Relaxed structures from a DFT study of cyclo[CH2CH2CH2CH2CH2] adsorbed on Co(0001)

They can include metastable forms and reference structures, such as a clean host or a free molecule. Learned potentials proposed many of the starting structures, and made any amorphous part.

A slab (C5Co64H10, net moment 103.9 μB), relaxed in rev-vdW-DF2 with the first 32 atoms held:
79
Lattice="9.913 0 0 -4.9565 8.5849 0 0 0 25" pbc="T T F"
Co 0 1.431 6
Co 2.478 1.431 6
Co 4.957 1.431 6
Co 7.435 1.431 6
Co -1.239 3.577 6
Co 1.239 3.577 6
Co 3.717 3.577 6
Co 6.196 3.577 6
Co -2.478 5.723 6
Co 0 5.723 6
Co 2.478 5.723 6
Co 4.957 5.723 6
Co -3.717 7.87 6
Co -1.239 7.87 6
Co 1.239 7.87 6
Co 3.717 7.87 6
Co 1.239 0.715 8.001
Co 3.717 0.715 8.001
Co 6.196 0.715 8.001
Co 8.674 0.715 8.001
Co 0 2.862 8.001
Co 2.478 2.862 8.001
Co 4.957 2.862 8.001
Co 7.435 2.862 8.001
Co -1.239 5.008 8.001
Co 1.239 5.008 8.001
Co 3.717 5.008 8.001
Co 6.196 5.008 8.001
Co -2.478 7.154 8.001
Co 0 7.154 8.001
Co 2.478 7.154 8.001
Co 4.957 7.154 8.001
Co 0.012 1.425 10.042
Co 2.489 1.423 10.047
Co 4.966 1.424 10.041
Co 7.446 1.426 10.04
Co -1.229 3.571 10.041
Co 1.249 3.571 10.04
Co 3.727 3.572 10.039
Co 6.207 3.571 10.04
Co -2.467 5.719 10.042
Co 0.01 5.717 10.04
Co 2.488 5.717 10.041
Co 4.967 5.717 10.039
Co -3.705 7.865 10.043
Co -1.23 7.865 10.046
Co 1.25 7.863 10.039
Co 3.727 7.864 10.039
Co 1.237 0.714 11.988
Co 3.731 0.716 11.994
Co 6.209 0.711 11.976
Co 8.678 0.711 11.981
Co 0.006 2.861 11.982
Co 2.483 2.866 11.977
Co 4.967 2.864 11.976
Co 7.443 2.858 11.984
Co -1.23 5.001 11.982
Co 1.246 5.004 11.985
Co 3.724 5.003 11.984
Co 6.201 5.001 11.981
Co -2.473 7.141 11.988
Co 0.013 7.144 11.977
Co 2.485 7.149 11.984
Co 4.956 7.146 11.974
H 4 0.885 14.162
H 1.068 0.523 14.305
H -2.7 7.133 14.304
H 2.315 2.389 15.127
H -0.485 7.289 15.193
C 1.499 0.341 15.316
C 3.87 0.828 15.274
C -2.673 7.59 15.32
H 4.742 1.344 15.703
C 2.523 1.443 15.653
C -1.22 7.947 15.685
H 0.64 0.336 16.003
H -3.109 6.836 15.992
H 2.511 1.66 16.735
H -1.064 7.856 16.774

A slab (C5Co64H10, net moment 103.9 μB), relaxed in rev-vdW-DF2 with the first 32 atoms held:
79
Lattice="9.913 0 0 -4.9565 8.5849 0 0 0 25" pbc="T T F"
Co 0 1.431 6
Co 2.478 1.431 6
Co 4.957 1.431 6
Co 7.435 1.431 6
Co -1.239 3.577 6
Co 1.239 3.577 6
Co 3.717 3.577 6
Co 6.196 3.577 6
Co -2.478 5.723 6
Co 0 5.723 6
Co 2.478 5.723 6
Co 4.957 5.723 6
Co -3.717 7.87 6
Co -1.239 7.87 6
Co 1.239 7.87 6
Co 3.717 7.87 6
Co 1.239 0.715 8.001
Co 3.717 0.715 8.001
Co 6.196 0.715 8.001
Co 8.674 0.715 8.001
Co 0 2.862 8.001
Co 2.478 2.862 8.001
Co 4.957 2.862 8.001
Co 7.435 2.862 8.001
Co -1.239 5.008 8.001
Co 1.239 5.008 8.001
Co 3.717 5.008 8.001
Co 6.196 5.008 8.001
Co -2.478 7.154 8.001
Co 0 7.154 8.001
Co 2.478 7.154 8.001
Co 4.957 7.154 8.001
Co 0.012 1.424 10.04
Co 2.489 1.424 10.04
Co 4.968 1.426 10.038
Co 7.447 1.425 10.04
Co -1.228 3.572 10.04
Co 1.251 3.572 10.04
Co 3.729 3.571 10.039
Co 6.207 3.571 10.04
Co -2.465 5.716 10.043
Co 2.489 5.716 10.041
Co 4.969 5.718 10.041
Co -3.706 7.864 10.041
Co -1.226 7.862 10.043
Co 1.25 7.862 10.041
Co 3.73 7.864 10.04
Co 0.012 5.718 10.051
Co 1.248 0.711 11.985
Co 3.723 0.717 11.977
Co 6.208 0.718 11.976
Co 8.683 0.711 11.984
Co 0.008 2.85 11.973
Co 2.489 2.855 11.98
Co 4.966 2.858 11.983
Co 7.442 2.856 11.982
Co -1.237 5 11.989
Co 1.256 4.998 11.988
Co 3.732 5.004 11.981
Co 6.201 5.004 11.984
Co 4.966 7.15 11.986
Co -2.476 7.152 11.979
Co 0.01 7.159 11.994
Co 2.496 7.153 11.975
H 0.078 7.486 14.16
H -1.051 4.81 14.348
H 1.253 4.762 14.27
H 2.264 6.787 15.035
C 0.913 5.052 15.292
H -1.999 6.8 15.282
C 0.14 7.347 15.271
C -0.635 5.059 15.351
C 1.365 6.493 15.602
C -1.041 6.495 15.734
H 0.166 8.362 15.696
H -1.042 4.303 16.037
H 1.366 4.312 15.967
H 1.606 6.598 16.673
H -1.15 6.584 16.828

A slab (C5Co64H10, net moment 103.9 μB), relaxed in rev-vdW-DF2 with the first 32 atoms held:
79
Lattice="9.913 0 0 -4.9565 8.5849 0 0 0 25" pbc="T T F"
Co 0 1.431 6
Co 2.478 1.431 6
Co 4.957 1.431 6
Co 7.435 1.431 6
Co -1.239 3.577 6
Co 1.239 3.577 6
Co 3.717 3.577 6
Co 6.196 3.577 6
Co -2.478 5.723 6
Co 0 5.723 6
Co 2.478 5.723 6
Co 4.957 5.723 6
Co -3.717 7.87 6
Co -1.239 7.87 6
Co 1.239 7.87 6
Co 3.717 7.87 6
Co 1.239 0.715 8.001
Co 3.717 0.715 8.001
Co 6.196 0.715 8.001
Co 8.674 0.715 8.001
Co 0 2.862 8.001
Co 2.478 2.862 8.001
Co 4.957 2.862 8.001
Co 7.435 2.862 8.001
Co -1.239 5.008 8.001
Co 1.239 5.008 8.001
Co 3.717 5.008 8.001
Co 6.196 5.008 8.001
Co -2.478 7.154 8.001
Co 0 7.154 8.001
Co 2.478 7.154 8.001
Co 4.957 7.154 8.001
Co 0.011 1.424 10.04
Co 2.489 1.423 10.04
Co 4.966 1.424 10.04
Co 7.445 1.425 10.038
Co -1.229 3.571 10.04
Co 1.25 3.572 10.04
Co 3.728 3.572 10.04
Co 6.207 3.571 10.04
Co -2.468 5.718 10.041
Co 0.012 5.716 10.043
Co 4.966 5.716 10.042
Co -3.706 7.863 10.04
Co -1.229 7.863 10.041
Co 1.251 7.862 10.042
Co 3.727 7.862 10.042
Co 2.489 5.718 10.051
Co 1.247 0.71 11.984
Co 3.725 0.71 11.985
Co 6.2 0.717 11.977
Co 8.685 0.717 11.976
Co 2.486 2.849 11.973
Co 0.006 2.855 11.98
Co 4.966 2.855 11.98
Co 7.443 2.858 11.983
Co -1.236 5.003 11.983
Co 1.239 4.999 11.989
Co 3.732 4.998 11.987
Co 6.208 5.004 11.982
Co -2.47 7.15 11.986
Co 0 7.152 11.977
Co 2.486 7.159 11.994
Co 4.973 7.152 11.976
H 2.498 7.469 14.153
H 3.645 4.747 14.302
H 1.34 4.791 14.296
H 4.639 6.759 15.125
H 0.37 6.792 15.178
C 1.72 5.045 15.313
C 3.269 5.03 15.312
C 2.51 7.329 15.265
C 3.714 6.467 15.649
C 1.304 6.483 15.674
H 2.522 8.343 15.693
H 1.282 4.292 15.984
H 3.692 4.284 16
H 3.905 6.566 16.731
H 1.145 6.574 16.762

A slab (C5Co64H10, net moment 103.9 μB), relaxed in rev-vdW-DF2 with the first 32 atoms held:
79
Lattice="9.913 0 0 -4.9565 8.5849 0 0 0 25" pbc="T T F"
Co 0 1.431 6
Co 2.478 1.431 6
Co 4.957 1.431 6
Co 7.435 1.431 6
Co -1.239 3.577 6
Co 1.239 3.577 6
Co 3.717 3.577 6
Co 6.196 3.577 6
Co -2.478 5.723 6
Co 0 5.723 6
Co 2.478 5.723 6
Co 4.957 5.723 6
Co -3.717 7.87 6
Co -1.239 7.87 6
Co 1.239 7.87 6
Co 3.717 7.87 6
Co 1.239 0.715 8.001
Co 3.717 0.715 8.001
Co 6.196 0.715 8.001
Co 8.674 0.715 8.001
Co 0 2.862 8.001
Co 2.478 2.862 8.001
Co 4.957 2.862 8.001
Co 7.435 2.862 8.001
Co -1.239 5.008 8.001
Co 1.239 5.008 8.001
Co 3.717 5.008 8.001
Co 6.196 5.008 8.001
Co -2.478 7.154 8.001
Co 0 7.154 8.001
Co 2.478 7.154 8.001
Co 4.957 7.154 8.001
Co 0.011 1.425 10.04
Co 2.489 1.425 10.04
Co 4.966 1.424 10.04
Co 7.445 1.425 10.04
Co -1.229 3.571 10.04
Co 1.25 3.573 10.042
Co 3.728 3.573 10.042
Co 6.207 3.571 10.038
Co -2.467 5.718 10.04
Co 0.012 5.717 10.041
Co 4.965 5.717 10.042
Co -3.706 7.864 10.04
Co -1.229 7.864 10.04
Co 1.251 7.863 10.041
Co 3.726 7.863 10.042
Co 2.49 5.717 10.051
Co 1.247 0.712 11.985
Co 3.725 0.712 11.985
Co 6.203 0.715 11.981
Co 8.684 0.716 11.982
Co 2.484 2.849 11.977
Co 0.006 2.855 11.983
Co 4.968 2.851 11.977
Co 7.443 2.857 11.983
Co -1.234 5.003 11.982
Co 1.24 5 11.989
Co 3.733 4.999 11.994
Co 6.211 5.004 11.976
Co -2.471 7.151 11.984
Co 0.001 7.154 11.974
Co 2.485 7.16 11.988
Co 4.971 7.156 11.976
H 4.003 4.837 14.156
H 1.128 5.207 14.323
H 2.239 7.228 14.302
H 4.494 7.06 15.075
H 2.356 3.368 15.24
C 3.906 4.941 15.268
C 1.54 5.422 15.335
C 2.313 6.765 15.313
C 3.783 6.422 15.626
C 2.571 4.341 15.71
H 4.792 4.443 15.692
H 0.671 5.436 16.009
H 1.896 7.51 16.005
H 3.988 6.558 16.701
H 2.583 4.184 16.802

A slab (C5Co64H10, net moment 103.9 μB), relaxed in rev-vdW-DF2 with the first 32 atoms held:
79
Lattice="9.913 0 0 -4.9565 8.5849 0 0 0 25" pbc="T T F"
Co 0 1.431 6
Co 2.478 1.431 6
Co 4.957 1.431 6
Co 7.435 1.431 6
Co -1.239 3.577 6
Co 1.239 3.577 6
Co 3.717 3.577 6
Co 6.196 3.577 6
Co -2.478 5.723 6
Co 0 5.723 6
Co 2.478 5.723 6
Co 4.957 5.723 6
Co -3.717 7.87 6
Co -1.239 7.87 6
Co 1.239 7.87 6
Co 3.717 7.87 6
Co 1.239 0.715 8.001
Co 3.717 0.715 8.001
Co 6.196 0.715 8.001
Co 8.674 0.715 8.001
Co 0 2.862 8.001
Co 2.478 2.862 8.001
Co 4.957 2.862 8.001
Co 7.435 2.862 8.001
Co -1.239 5.008 8.001
Co 1.239 5.008 8.001
Co 3.717 5.008 8.001
Co 6.196 5.008 8.001
Co -2.478 7.154 8.001
Co 0 7.154 8.001
Co 2.478 7.154 8.001
Co 4.957 7.154 8.001
Co 0.011 1.426 10.041
Co 2.489 1.426 10.042
Co 4.967 1.424 10.04
Co 7.445 1.424 10.038
Co -1.227 3.571 10.042
Co 3.727 3.57 10.04
Co 6.206 3.572 10.04
Co -2.468 5.717 10.041
Co 0.012 5.716 10.043
Co 2.488 5.716 10.04
Co 4.968 5.718 10.04
Co -3.706 7.863 10.04
Co -1.229 7.863 10.041
Co 1.249 7.864 10.04
Co 3.729 7.863 10.04
Co 1.249 3.57 10.051
Co 1.249 0.702 11.976
Co 3.727 0.707 11.982
Co 6.203 0.71 11.983
Co 8.678 0.704 11.976
Co 0 2.852 11.994
Co 2.494 2.853 11.987
Co 4.967 2.856 11.98
Co 7.435 2.857 11.977
Co -1.238 5.009 11.977
Co 1.247 5.012 11.989
Co 3.732 5.007 11.973
Co 6.204 5.004 11.985
Co -2.47 7.149 11.986
Co 4.965 7.15 11.984
Co 0.006 7.153 11.983
Co 2.487 7.152 11.981
H -0.267 2.673 14.153
H 2.666 3.04 14.299
H 1.475 5.014 14.298
H 1.42 1.172 15.119
H -0.742 4.853 15.184
C -0.137 2.731 15.265
C 2.233 3.222 15.31
C 1.447 4.556 15.314
C 1.211 2.118 15.645
H -1.009 2.213 15.693
C -0.006 4.197 15.677
H 3.091 3.227 15.997
H 1.881 5.31 15.986
H 1.222 1.9 16.727
H -0.164 4.288 16.765
